Relaxed point defects in Sr3P2O (P4/mbm)

Each is one defect in a periodic cell, named by the atoms that it adds and removes. Nearby atoms may have rearranged, and its site needn't be the most stable one. Unless it was free, the lattice is the bulk crystal's, which may come from another functional.

One Sr vacancy (O8P16Sr23, charge -2), loosely relaxed in r2SCAN+rVV10:
47
Lattice="-7.5188 -7.5188 0 7.5188 -7.5188 0 0 -7.5188 9.536" pbc="T T T"
P 3.069 -8.202 0.023
P -0.846 -2.973 0.026
Sr 3.599 -11.189 0.12
P -4.55 -8.305 0.053
Sr 0.104 -7.663 0.099
O -0.017 -15.073 2.385
Sr 2.437 -13.658 2.387
Sr -1.236 -12.52 2.388
O 3.884 -11.721 2.38
O -3.841 -11.339 2.378
Sr -6.138 -9.936 2.38
Sr -2.322 -8.846 2.381
Sr 5.244 -8.723 2.382
O -0.338 -7.317 2.384
Sr 2.456 -6.106 2.376
Sr -1.385 -5.121 2.382
Sr 3.582 -11.16 4.636
Sr 0.097 -7.645 4.668
P 0.779 -4.533 4.748
Sr 0.062 -15.051 4.806
P -2.823 -14.192 4.775
Sr -3.762 -11.29 4.789
P 6.662 -10.493 4.761
P -4.518 -8.34 4.757
P 3.04 -8.163 4.772
P 4.549 -14.241 4.858
P 0.715 -12.123 4.887
P -0.855 -10.53 4.893
Sr 1.357 -17.449 7.14
Sr -2.369 -16.42 7.131
Sr 6.133 -12.663 7.063
O 3.642 -11.215 7.091
O 0.06 -7.589 7.104
O 0.102 -15.135 7.2
Sr -5.129 -13.635 7.163
Sr 2.378 -13.64 7.159
Sr -1.402 -12.658 7.239
O -3.863 -11.281 7.202
Sr 1.359 -9.919 7.165
Sr -2.367 -8.897 7.159
P 0.72 -19.633 9.402
P -0.862 -18.056 9.427
P -2.936 -14.28 9.41
Sr -7.478 -15.039 9.498
P 4.663 -14.163 9.493
P 0.783 -12.058 9.529
Sr 3.757 -11.259 9.499

One Sr vacancy (O8P16Sr23, charge -1, atomic moments summing to 0.5 μB), relaxed in r2SCAN+rVV10:
47
Lattice="-7.5188 -7.5188 0 7.5188 -7.5188 0 0 -7.5188 9.536" pbc="T T T"
P -4.565 -8.291 0.038
P 3.076 -8.205 0.011
P -0.821 -2.976 0.029
Sr 3.608 -11.186 0.12
Sr 0.104 -7.663 0.108
O -0.038 -15.059 2.387
Sr 2.438 -13.678 2.391
Sr -1.25 -12.546 2.39
O 3.886 -11.715 2.379
O -3.825 -11.341 2.381
Sr -6.121 -9.908 2.384
Sr -2.359 -8.827 2.382
Sr 5.216 -8.727 2.385
O -0.357 -7.338 2.386
Sr 2.486 -6.103 2.375
Sr -1.396 -5.146 2.383
Sr 3.593 -11.162 4.636
Sr 0.098 -7.652 4.663
P 0.768 -4.551 4.743
Sr 0.053 -15.046 4.805
P -2.833 -14.183 4.784
Sr -3.771 -11.281 4.794
P 6.696 -10.494 4.755
P -4.525 -8.333 4.757
P 3.047 -8.17 4.775
P 4.549 -14.244 4.859
P 0.713 -12.106 4.881
P -0.838 -10.549 4.89
Sr 6.123 -12.679 7.03
Sr 1.371 -17.433 7.127
Sr -2.369 -16.412 7.127
Sr -5.121 -13.638 7.148
O 3.658 -11.212 7.092
O 0.045 -7.59 7.106
O 0.092 -15.133 7.204
Sr 2.392 -13.644 7.16
O -3.853 -11.285 7.206
Sr 1.37 -9.903 7.177
Sr -2.375 -8.883 7.159
Sr -1.402 -12.671 7.256
P 0.71 -19.62 9.413
P -0.834 -18.071 9.426
P -2.936 -14.283 9.411
P 4.654 -14.15 9.491
P 0.777 -12.068 9.535
Sr 3.755 -11.246 9.503
Sr 0.026 -7.52 9.504

One P vacancy (O8P15Sr24, charge +1), relaxed in r2SCAN+rVV10:
47
Lattice="-7.5188 -7.5188 0 7.5188 -7.5188 0 0 -7.5188 9.536" pbc="T T T"
P -0.831 -10.523 0.024
P -4.568 -8.321 0.013
Sr 0.152 -7.541 0.007
P -0.759 -2.935 0.01
Sr 2.322 -13.687 2.298
Sr -6.104 -9.946 2.309
Sr -2.444 -8.989 2.306
Sr -1.415 -5.039 2.315
O -0.148 -14.88 2.377
O -3.711 -11.339 2.372
O 3.771 -11.012 2.363
O 0.383 -7.631 2.355
Sr -1.345 -12.609 2.481
Sr 1.382 -9.933 2.472
Sr 5.163 -8.865 2.543
Sr 2.388 -6.152 2.535
P -4.558 -8.285 4.619
P -2.944 -6.726 4.578
Sr 0.002 -7.521 4.723
P 0.8 -4.535 4.718
P -0.78 -17.996 4.762
Sr 0.014 -15.03 4.783
P 0.816 -12.043 4.77
Sr -3.761 -11.282 4.785
Sr 3.761 -11.271 4.752
P -0.793 -10.493 4.808
P -2.945 -14.237 4.913
P 2.984 -8.299 4.937
Sr 2.391 -13.662 6.99
Sr -2.38 -8.869 6.98
Sr 1.369 -17.424 7.054
Sr 6.174 -12.617 7.056
O -0.079 -7.417 7.143
Sr -2.421 -16.497 7.23
O 0.297 -15.085 7.172
Sr -5.215 -13.713 7.226
Sr -1.333 -12.635 7.208
O 3.871 -11.405 7.15
O -3.806 -10.937 7.151
Sr 1.357 -9.884 7.212
P 0.859 -19.526 9.511
Sr 3.78 -18.58 9.517
Sr 7.266 -14.986 9.531
P 3.901 -14.91 9.518
P -2.953 -14.222 9.516
P 0.784 -12.078 9.514
Sr 3.766 -11.564 9.527

One O vacancy (O7P16Sr24, charge +1, atomic moments summing to 0.2 μB), relaxed in r2SCAN+rVV10:
47
Lattice="-7.5188 -7.5188 0 7.5188 -7.5188 0 0 -7.5188 9.536" pbc="T T T"
P 0.778 -12.084 0.017
P -0.79 -10.48 0.005
P -4.575 -8.279 0.042
P 4.582 -6.758 0.03
P -0.775 -2.961 0.052
Sr 2.558 -13.523 2.375
Sr -1.51 -12.483 2.385
O -3.754 -11.279 2.381
O 3.764 -11.28 2.381
Sr -6 -10.077 2.379
Sr 1.321 -9.894 2.38
Sr 4.965 -9.034 2.388
Sr -2.378 -8.839 2.378
O 0.003 -7.521 2.383
Sr 2.38 -6.2 2.385
Sr -1.311 -5.145 2.382
P -0.772 -17.991 4.747
P 2.943 -15.8 4.733
P -2.938 -14.278 4.723
P 0.782 -12.076 4.71
Sr 0.004 -15.034 4.774
Sr -3.758 -11.278 4.792
Sr 3.762 -11.28 4.791
P -0.796 -10.484 4.788
P 2.947 -8.296 4.785
Sr 0.004 -7.521 4.786
P -2.948 -6.742 4.765
P 0.795 -4.557 4.759
Sr 1.371 -17.424 7.136
Sr -2.384 -16.412 7.137
O 0.013 -15.038 7.109
Sr 2.386 -13.672 7.135
Sr -1.367 -12.652 7.139
O -3.757 -11.284 7.149
O 3.766 -11.278 7.149
Sr -5.13 -13.663 7.164
Sr 6.156 -12.655 7.164
Sr 1.376 -9.906 7.16
Sr -2.381 -8.886 7.164
O -0.008 -7.523 7.192
P 2.954 -15.815 9.534
Sr 0.004 -15.035 9.516
P -2.941 -14.26 9.516
P 0.802 -12.073 9.511
Sr -3.757 -11.278 9.508
Sr 3.764 -11.279 9.506
Sr 0.004 -7.52 9.526

One interstitial Sr atom (O8P16Sr25, charge +2), loosely relaxed in r2SCAN+rVV10:
49
Lattice="-7.5188 -7.5188 0 7.5188 -7.5188 0 0 -7.5188 9.536" pbc="T T T"
P -0.792 -10.494 0.012
Sr -0.094 -7.492 0.022
P 4.536 -6.757 0.037
Sr -3.725 -3.831 0.018
P 2.919 -8.32 0.148
P -4.478 -8.253 0.188
O -0.142 -14.975 2.376
Sr 1.781 -13.556 2.361
Sr -1.475 -12.746 2.378
O 3.936 -11.971 2.376
O -3.707 -11.411 2.381
Sr 1.36 -9.913 2.375
Sr -6.035 -9.787 2.375
Sr -2.284 -9.491 2.398
Sr 5.231 -8.754 2.374
O -0.694 -7.325 2.383
Sr -2.986 -6.739 2.378
Sr 2.523 -6.045 2.38
Sr -0.96 -4.722 2.386
P 2.941 -8.343 4.628
P -4.52 -8.223 4.568
P -2.995 -14.268 4.703
P 0.796 -12.045 4.744
Sr 3.791 -11.368 4.733
Sr -0.068 -7.477 4.74
P -0.756 -17.957 4.785
Sr -0.011 -15.045 4.837
P -6.679 -12.004 4.777
Sr -3.769 -11.271 4.845
P -0.775 -10.484 4.786
P 4.546 -14.309 5.29
Sr -2.413 -16.478 7.037
Sr -5.206 -13.659 7.037
Sr -1.327 -12.66 7.137
Sr 6.143 -12.599 7.147
O 3.816 -11.114 7.113
Sr 1.397 -9.854 7.096
O 0.218 -7.511 7.117
Sr 1.407 -17.396 7.203
O 0.168 -14.967 7.176
O -3.754 -11.056 7.176
Sr 2.325 -13.677 7.258
Sr -2.383 -8.966 7.28
P -3.01 -14.268 8.977
Sr 0.002 -7.514 9.45
P 0.804 -19.546 9.51
P 0.851 -12.022 9.513
Sr 3.752 -11.278 9.455
P -0.74 -10.451 9.524

One interstitial P atom (O8P17Sr24, charge +1), loosely relaxed in r2SCAN+rVV10:
49
Lattice="-7.5188 -7.5188 0 7.5188 -7.5188 0 0 -7.5188 9.536" pbc="T T T"
P 0.79 -12.086 0.014
Sr -3.817 -11.107 0.02
P -0.821 -10.603 0.029
Sr -0.256 -7.551 0.042
P 4.934 -6.188 0.243
P 2.41 -8.45 0.404
O -0.052 -15.081 2.391
Sr 2.452 -13.661 2.352
O 3.671 -11.281 2.396
O -4.003 -11.14 2.409
Sr -6.197 -9.902 2.438
O -0.385 -7.47 2.395
Sr 2.442 -6.011 2.37
Sr -1.42 -5.163 2.375
Sr -1.165 -12.721 2.511
Sr 1.367 -10.089 2.493
Sr -2.472 -8.902 2.45
Sr 5.102 -8.881 2.465
P -0.728 -10.609 4.742
Sr 0.048 -7.515 4.702
P 2.945 -15.812 4.775
Sr 0.017 -15.103 4.798
P -2.955 -14.261 4.778
P 0.86 -12.158 4.784
Sr -3.806 -11.335 4.76
Sr 3.792 -11.33 4.792
P 6.703 -10.511 4.813
P 2.96 -8.301 4.771
P -2.972 -6.742 4.768
P 0.759 -4.564 4.764
Sr -2.23 -9.088 6.698
Sr -2.456 -16.457 7.106
Sr -5.178 -13.655 7.148
Sr -1.32 -12.742 7.142
Sr 6.206 -12.738 7.145
O -3.87 -11.087 7.125
Sr 1.406 -9.952 7.092
O -0.028 -7.509 7.119
Sr 1.375 -17.427 7.188
O 0.052 -14.976 7.193
Sr 2.34 -13.704 7.186
O 3.634 -11.145 7.168
P 4.196 -15.471 9.027
P -3.09 -14.104 9.423
Sr 3.77 -18.661 9.504
P -4.54 -15.773 9.525
P 0.808 -12.127 9.529
P -0.827 -10.639 9.488
Sr -0.001 -7.649 9.51

One interstitial P atom (O8P17Sr24, charge +3), loosely relaxed in r2SCAN+rVV10:
49
Lattice="-7.5188 -7.5188 0 7.5188 -7.5188 0 0 -7.5188 9.536" pbc="T T T"
Sr 3.749 -11.2 0.022
P -4.473 -8.256 0.02
P 4.581 -6.736 0.007
P -2.923 -6.641 0.009
P 0.797 -4.395 -0.001
P -0.749 -2.876 0.496
O 0.385 -15.558 2.384
Sr 2.48 -13.571 2.379
Sr -1.505 -12.541 2.375
O -3.643 -11.403 2.38
O 3.366 -11.098 2.379
Sr -5.539 -9.977 2.386
Sr 1.13 -9.978 2.377
P 6.808 -9.261 2.397
Sr -2.254 -8.761 2.382
Sr 4.148 -8.774 2.384
O -0.02 -7.455 2.391
Sr 2.358 -6.037 2.389
Sr -1.28 -5.242 2.386
P 6.774 -10.39 4.313
P -2.92 -14.259 4.728
P 4.58 -14.151 4.725
P -6.711 -11.917 4.743
Sr 3.739 -11.198 4.739
Sr 0.046 -14.964 4.794
P 0.763 -12.077 4.757
Sr -3.669 -11.259 4.839
P -0.765 -10.446 4.807
P -4.464 -8.268 4.78
Sr 0.009 -7.447 4.816
P 2.881 -8.15 4.976
Sr -2.387 -16.338 7.149
O -0.035 -15.155 7.111
Sr 2.474 -13.588 7.075
Sr -1.38 -12.669 7.09
O 3.976 -11.293 7.098
Sr 1.377 -9.788 7.117
Sr -2.38 -8.828 7.146
Sr 1.366 -17.3 7.172
Sr -5.008 -13.56 7.233
Sr 6.116 -12.66 7.21
O -3.537 -11.333 7.199
O -0.086 -7.706 7.197
P 2.881 -15.692 9.357
P 0.761 -19.594 9.491
Sr -3.685 -18.772 9.456
P -0.768 -17.96 9.506
Sr -7.479 -14.977 9.5
Sr 0.013 -14.965 9.502

One interstitial P atom (O8P17Sr24, charge -1), loosely relaxed in r2SCAN+rVV10:
49
Lattice="-7.5188 -7.5188 0 7.5188 -7.5188 0 0 -7.5188 9.536" pbc="T T T"
P -0.829 -10.48 0.003
Sr 0.15 -7.457 0.028
P -2.844 -6.866 0.032
Sr 3.677 -3.885 0.035
P -0.922 -2.923 0.016
P -4.483 -8.383 0.071
P 0.697 -4.466 0.051
P 3.175 -6.982 0.474
Sr 5.099 -8.743 2.178
Sr -1.416 -12.644 2.327
Sr 1.357 -9.895 2.298
Sr -2.326 -8.92 2.343
O -0.043 -15.113 2.366
Sr 2.403 -13.68 2.422
O 3.713 -11.513 2.367
O -3.758 -11.415 2.435
Sr -6.245 -9.859 2.39
O 0.063 -7.624 2.415
Sr -1.473 -5.082 2.376
Sr 2.229 -5.96 2.854
P 0.791 -12.087 4.738
Sr 3.716 -11.255 4.74
P 6.615 -10.427 4.739
P -2.947 -6.784 4.747
P 2.911 -15.811 4.752
Sr -0.061 -15.004 4.754
P -2.979 -14.261 4.764
Sr -3.733 -11.197 4.823
P -0.809 -10.528 4.769
P 2.971 -8.334 4.777
Sr -0.043 -7.575 4.794
P 0.679 -4.47 4.805
Sr 1.179 -17.411 7.092
O -0.032 -15.097 7.148
Sr -5.099 -13.722 7.105
Sr 2.431 -13.704 7.114
Sr 6.099 -12.493 7.095
O -3.681 -11.64 7.128
O 3.735 -11.345 7.144
O 0.174 -7.726 7.138
Sr -2.401 -16.389 7.214
Sr -1.387 -12.678 7.176
Sr 1.371 -9.954 7.154
Sr -2.297 -8.872 7.226
P 2.793 -16.397 9.223
P 5.083 -14.041 9.263
P 0.74 -19.592 9.469
Sr -7.323 -15.053 9.509
Sr -3.787 -11.513 9.5

One interstitial O atom (O9P16Sr24, charge -2), loosely relaxed in r2SCAN+rVV10:
49
Lattice="-7.5188 -7.5188 0 7.5188 -7.5188 0 0 -7.5188 9.536" pbc="T T T"
P -0.73 -10.426 0.049
P 2.984 -8.372 0.07
Sr -3.808 -10.82 0.31
Sr 2.537 -14.316 2.346
Sr -1.979 -8.75 2.344
O 0.068 -15.154 2.371
Sr -1.318 -12.721 2.386
O -3.506 -11.878 2.391
O 3.811 -11.208 2.376
Sr 1.532 -10.099 2.37
Sr -6.468 -9.897 2.358
O -4.288 -9.137 2.369
Sr 5.059 -8.946 2.383
O -0.029 -7.208 2.376
Sr 2.482 -6.174 2.389
Sr -1.368 -5.094 2.368
Sr -3.803 -10.745 4.433
P -6.676 -11.91 4.734
P -0.719 -10.38 4.732
P 2.988 -8.399 4.707
P -2.802 -6.872 4.655
Sr -0.018 -14.996 4.808
P -2.979 -14.282 4.758
P 0.75 -12.069 4.806
Sr 3.721 -11.502 4.784
P 6.618 -10.506 4.806
Sr 0.1 -7.427 4.778
P 2.838 -15.337 5.335
Sr -5.05 -13.38 6.855
Sr -1.459 -12.537 7.031
O -3.697 -11.261 7.019
Sr -2.385 -16.375 7.102
Sr 1.44 -9.867 7.112
O -0.249 -7.433 7.11
Sr 1.36 -17.3 7.169
O -0.088 -15.161 7.172
Sr 6.103 -12.625 7.218
O 3.753 -11.279 7.245
Sr -2.385 -8.818 7.152
Sr 2.422 -13.4 7.483
P -4.684 -15.435 8.932
P 0.787 -19.588 9.439
Sr 0.069 -14.942 9.512
P -2.846 -14.337 9.489
P 4.528 -14.252 9.524
P 0.801 -11.924 9.521
Sr -3.78 -11.414 9.497
P -0.89 -10.469 9.471
Sr -0.014 -7.479 9.462

One interstitial O atom (O9P16Sr24, charge +1, atomic moments summing to 0.5 μB), loosely relaxed in r2SCAN+rVV10:
49
Lattice="-7.5188 -7.5188 0 7.5188 -7.5188 0 0 -7.5188 9.536" pbc="T T T"
P 0.829 -12.044 0.003
Sr 3.733 -11.18 0.028
P -0.872 -10.575 0.024
P -0.784 -2.943 0.032
P 2.925 -8.251 0.066
Sr -7.368 -7.561 0.074
O -5.082 -8.262 1.199
O -0.262 -14.978 2.415
Sr -1.382 -12.698 2.378
O 3.82 -11.463 2.392
O -3.895 -11.174 2.385
Sr 1.247 -9.869 2.398
Sr -2.495 -8.918 2.443
Sr 5.142 -8.825 2.399
O -0.105 -7.611 2.388
Sr 2.343 -6.127 2.398
Sr -1.409 -5.123 2.407
Sr 2.374 -13.576 2.501
Sr -6.211 -10.001 2.482
Sr -0.024 -15.011 4.775
P 4.525 -14.271 4.783
P -3.026 -14.228 4.751
P 0.766 -12.045 4.751
Sr -3.786 -11.255 4.784
Sr 3.749 -11.27 4.772
P -0.85 -10.501 4.805
P 6.707 -10.512 4.816
P 2.927 -8.3 4.775
Sr -0.044 -7.53 4.779
P 0.765 -4.574 4.778
P 2.911 -15.806 4.904
Sr -2.334 -16.469 7.039
Sr -5.162 -13.588 7.06
Sr -1.401 -12.616 7.142
Sr 1.354 -9.951 7.099
Sr 1.344 -17.409 7.167
O -0.108 -15.139 7.158
Sr 2.36 -13.632 7.169
Sr 6.201 -12.736 7.208
O -3.748 -11.29 7.177
O 3.611 -11.231 7.16
Sr -2.389 -8.883 7.191
O -0.006 -7.486 7.194
P -4.272 -15.749 9.339
P -2.957 -14.117 9.419
Sr -0.039 -15.078 9.534
P 4.562 -14.261 9.508
P 0.725 -12.109 9.524
Sr 3.718 -11.321 9.534

Sr in place of one P atom (O8P15Sr25, charge +1), loosely relaxed in r2SCAN+rVV10:
48
Lattice="-7.5188 -7.5188 0 7.5188 -7.5188 0 0 -7.5188 9.536" pbc="T T T"
P -4.59 -8.353 0.007
Sr -3.739 -3.878 0.038
Sr 7.45 -7.508 0.058
P 4.6 -6.685 0.106
Sr 3.753 -3.837 0.059
Sr 1.24 -9.901 2.32
O 0.021 -7.599 2.335
Sr 2.389 -13.676 2.387
Sr -1.388 -12.684 2.44
O 3.843 -11.385 2.367
Sr -6.131 -9.892 2.384
Sr -2.4 -8.903 2.39
Sr 2.401 -6.104 2.439
Sr -1.408 -5.091 2.387
O -0.063 -15.049 2.471
O -3.815 -11.324 2.463
Sr 5.182 -8.864 2.465
P -4.488 -8.218 4.566
Sr 3.721 -11.221 4.694
Sr 0.058 -7.512 4.691
P -2.877 -6.674 4.736
P 0.753 -4.568 4.715
P 0.751 -12.082 4.759
P -0.807 -10.503 4.782
P 6.66 -10.526 4.763
P 3.023 -8.252 4.821
Sr 0.084 -15.098 4.875
Sr -3.812 -11.192 4.855
P -2.897 -14.197 4.972
Sr 2.436 -13.368 6.895
Sr -2.084 -8.826 6.892
Sr 1.085 -17.735 7.01
O 3.736 -11.224 7.143
O 0.07 -7.541 7.14
Sr -2.581 -16.559 7.187
Sr -5.27 -13.854 7.191
Sr 6.067 -12.691 7.19
Sr -1.365 -12.513 7.176
Sr 1.357 -9.897 7.195
O 0.829 -15.265 7.338
O -3.915 -10.538 7.311
Sr 2.847 -15.992 8.542
P -3.011 -14.279 9.435
P 0.794 -19.587 9.514
P -0.816 -18.025 9.517
Sr -0.14 -15.003 9.532
P 0.779 -12.082 9.476
P -0.811 -10.482 9.531

Sr in place of one P atom (O8P15Sr25, charge +3), relaxed in r2SCAN+rVV10:
48
Lattice="-7.5188 -7.5188 0 7.5188 -7.5188 0 0 -7.5188 9.536" pbc="T T T"
P -0.874 -10.495 0.022
P -4.694 -8.397 0.007
Sr -0.269 -7.407 0.01
P -0.835 -2.825 0.01
O 1.169 -7.901 1.818
O 3.757 -10.837 2.273
Sr -6.202 -9.912 2.341
Sr -2.637 -9.086 2.314
Sr 2.248 -13.822 2.368
Sr -1.372 -12.646 2.404
O -3.8 -11.276 2.413
Sr -1.526 -4.815 2.388
O -0.024 -14.954 2.47
Sr 5.202 -8.754 2.55
Sr 2.497 -6.038 2.519
Sr 1.324 -10.134 2.586
P -2.867 -6.695 4.526
P -4.514 -8.227 4.64
Sr 0.072 -7.521 4.648
P 0.709 -4.562 4.63
Sr 3.695 -11.242 4.717
Sr -3.814 -11.236 4.809
P -0.836 -10.45 4.765
P 6.676 -10.466 4.794
Sr 0.068 -15.048 4.882
P 0.706 -12.083 4.867
P 3.012 -8.236 4.924
P -2.876 -14.208 4.982
Sr 1.327 -17.658 6.925
Sr 2.486 -13.552 7.01
Sr -2.318 -8.74 6.977
Sr 6.119 -12.626 7.134
Sr -1.515 -12.339 7.145
O 3.765 -11.301 7.117
O -0.009 -7.46 7.056
Sr -2.627 -16.605 7.221
Sr -5.275 -13.822 7.169
Sr 1.299 -9.881 7.182
O -3.772 -10.819 7.261
O 1.14 -15.414 7.706
P 0.907 -19.382 9.517
Sr 2.467 -16.261 9.526
Sr 7.415 -14.932 9.531
P -3.113 -14.356 9.522
P 4.508 -14.306 9.528
P 0.613 -12.064 9.511
Sr -3.649 -11.527 9.534
Sr 3.664 -11.431 9.534

Sr in place of one P atom (O8P15Sr25, charge -1), loosely relaxed in r2SCAN+rVV10:
48
Lattice="-7.5188 -7.5188 0 7.5188 -7.5188 0 0 -7.5188 9.536" pbc="T T T"
Sr 3.649 -11.41 0.048
Sr 7.462 -7.527 0.037
Sr 3.708 -3.79 0.045
P 4.789 -6.461 0.115
Sr -6.182 -9.948 2.315
O -0.094 -7.735 2.348
Sr 2.438 -6.081 2.341
Sr -1.423 -5.064 2.254
Sr 2.374 -13.722 2.382
Sr -1.326 -12.664 2.437
O 3.721 -11.628 2.383
Sr 1.187 -9.926 2.353
Sr -2.408 -8.897 2.358
Sr 5.217 -8.739 2.409
O -0.006 -15.011 2.485
O -3.86 -11.252 2.454
P -4.467 -8.252 4.525
Sr 3.717 -11.219 4.671
P 6.668 -10.502 4.748
Sr 0.038 -7.501 4.679
P 0.74 -4.573 4.688
P 0.75 -12.077 4.831
Sr -3.817 -11.216 4.836
P -0.822 -10.507 4.815
P 3.024 -8.222 4.817
P -2.885 -6.677 4.786
Sr 0.124 -15.083 4.906
P -2.862 -14.189 4.977
Sr -2.124 -8.847 6.925
Sr 1.167 -17.712 7.017
Sr 2.449 -13.386 6.987
O 3.744 -11.201 7.121
O 0.117 -7.593 7.12
Sr -2.591 -16.559 7.162
Sr -5.278 -13.85 7.168
Sr 6.067 -12.655 7.2
O 0.936 -15.345 7.323
Sr -1.353 -12.449 7.349
O -3.961 -10.597 7.269
Sr 1.324 -9.924 7.269
Sr 3.041 -15.895 8.743
P -2.948 -14.293 9.384
P 0.745 -19.589 9.499
P -0.836 -18.013 9.488
P -4.58 -15.827 9.521
Sr -0.066 -15.079 9.514
P 1.001 -12.399 9.47
P -1.263 -10.188 9.526

Sr in place of one P atom (O8P15Sr25, charge +4, atomic moments summing to 0.5 μB), loosely relaxed in r2SCAN+rVV10:
48
Lattice="-7.5188 -7.5188 0 7.5188 -7.5188 0 0 -7.5188 9.536" pbc="T T T"
P -0.828 -10.477 0.014
P -4.694 -8.404 0.006
Sr -0.273 -7.389 0.008
P -0.823 -2.872 0.011
O 1.171 -7.897 1.793
O 3.754 -10.828 2.261
Sr -2.643 -9.076 2.334
Sr 2.246 -13.832 2.384
Sr -1.377 -12.663 2.434
O -3.795 -11.272 2.412
Sr -6.189 -9.902 2.391
Sr -1.537 -4.829 2.424
O -0.024 -14.964 2.471
Sr 2.505 -6.044 2.533
Sr 1.337 -10.111 2.608
Sr 5.198 -8.748 2.563
P -2.878 -6.699 4.534
Sr 0.065 -7.517 4.644
P 0.704 -4.561 4.635
Sr 3.693 -11.241 4.718
P -4.519 -8.232 4.652
Sr -3.819 -11.239 4.814
P -0.835 -10.456 4.764
P 6.679 -10.464 4.791
Sr 0.061 -15.043 4.886
P 0.7 -12.086 4.866
P 3.007 -8.236 4.91
P -2.882 -14.213 4.978
Sr 1.335 -17.637 6.914
Sr 2.499 -13.556 6.995
Sr -2.326 -8.737 6.966
Sr 6.111 -12.65 7.093
Sr -1.524 -12.357 7.107
O 3.768 -11.296 7.119
Sr 1.313 -9.878 7.138
O -0.011 -7.476 7.055
Sr -2.634 -16.595 7.201
Sr -5.278 -13.83 7.15
O -3.772 -10.812 7.276
O 1.139 -15.403 7.724
P 0.845 -19.41 9.52
Sr 2.503 -16.227 9.52
Sr 7.419 -14.962 9.531
P -3.121 -14.353 9.522
P 4.535 -14.275 9.529
P 0.623 -12.044 9.517
Sr -3.675 -11.538 9.535
Sr 3.674 -11.418 9.534

Sr in place of one O atom (O7P16Sr25, charge +2), relaxed in r2SCAN+rVV10:
48
Lattice="-7.5188 -7.5188 0 7.5188 -7.5188 0 0 -7.5188 9.536" pbc="T T T"
P 0.874 -12.039 0.019
Sr -0.064 -7.541 0.004
P -3.02 -6.741 0.032
P -4.705 -8.249 0.062
P -0.592 -2.812 0.159
Sr 0.92 -15.725 2.385
Sr 2.705 -13.238 2.374
Sr -1.458 -12.505 2.388
O -3.705 -11.479 2.38
O 3.925 -11.239 2.379
Sr -5.906 -10.836 2.353
Sr 1.246 -9.868 2.387
Sr 4.86 -8.927 2.386
Sr -2.435 -8.842 2.383
O -0.035 -7.551 2.383
Sr 2.405 -6.42 2.388
Sr -1.321 -5.142 2.376
P -0.589 -17.83 4.59
P 2.823 -15.758 4.721
P 4.488 -14.238 4.719
P 0.887 -12.014 4.729
P -3.068 -14.268 4.841
Sr -3.738 -11.286 4.808
Sr 3.879 -11.175 4.801
P -0.801 -10.535 4.81
P 2.864 -8.317 4.821
Sr -0.066 -7.539 4.764
P 0.729 -4.6 4.836
Sr -0.167 -14.867 4.968
Sr 1.365 -17.415 7.132
Sr 2.353 -13.633 7.123
Sr 6.108 -12.626 7.11
O 3.824 -11.185 7.144
Sr -2.459 -8.819 7.083
O -0.235 -7.389 7.101
Sr -2.462 -16.335 7.21
O -0.159 -14.939 7.191
Sr -5.132 -13.605 7.178
Sr -1.419 -12.611 7.189
O -3.712 -11.241 7.157
Sr 1.412 -9.929 7.154
Sr 7.351 -14.892 9.326
P 0.73 -12.129 9.423
P -0.786 -18.047 9.514
P 2.875 -15.836 9.489
P 4.443 -14.262 9.457
Sr 3.798 -11.293 9.484
Sr -3.65 -11.175 9.499

Sr in place of one O atom (O7P16Sr25, charge +4), loosely relaxed in r2SCAN+rVV10:
48
Lattice="-7.5188 -7.5188 0 7.5188 -7.5188 0 0 -7.5188 9.536" pbc="T T T"
P 0.821 -12.152 0.108
P -4.73 -8.248 0.138
Sr -0.032 -7.548 0.056
P 4.641 -6.807 0.182
P -0.607 -2.763 0.206
Sr 0.502 -15.322 2.31
Sr 2.766 -13.303 2.336
Sr -1.562 -12.425 2.386
O -3.695 -11.339 2.393
O 3.862 -11.236 2.383
Sr -5.852 -10.476 2.393
Sr 1.259 -9.912 2.37
Sr 4.838 -9.058 2.436
Sr -2.397 -8.815 2.361
O -0.026 -7.519 2.392
Sr 2.395 -6.308 2.415
Sr -1.262 -5.151 2.397
P 2.736 -15.769 4.54
P -0.669 -17.866 4.619
P 0.807 -12.187 4.583
P -2.955 -14.29 4.722
Sr 0.002 -7.566 4.731
P -3.046 -6.81 4.698
Sr 3.799 -11.268 4.801
Sr -3.707 -11.249 4.807
P -0.729 -10.557 4.811
P 0.772 -4.553 4.784
P 2.936 -8.301 4.869
Sr -0.124 -14.98 5.135
Sr 6.09 -12.587 7.038
O -0.446 -7.344 6.964
Sr -5.018 -13.53 7.135
Sr 1.419 -10.042 7.137
Sr -2.458 -8.823 7.057
Sr 1.351 -17.457 7.179
Sr -2.467 -16.404 7.227
Sr 2.392 -13.672 7.16
Sr -1.385 -12.594 7.221
O -3.734 -11.292 7.158
O 3.693 -11.27 7.159
O -0.005 -14.937 7.282
Sr -0.075 -7.422 9.062
P -0.765 -18.073 9.512
P 2.951 -15.777 9.524
P -3.007 -14.3 9.506
P 0.73 -12.081 9.511
Sr 3.792 -11.343 9.511
Sr -3.654 -11.18 9.505
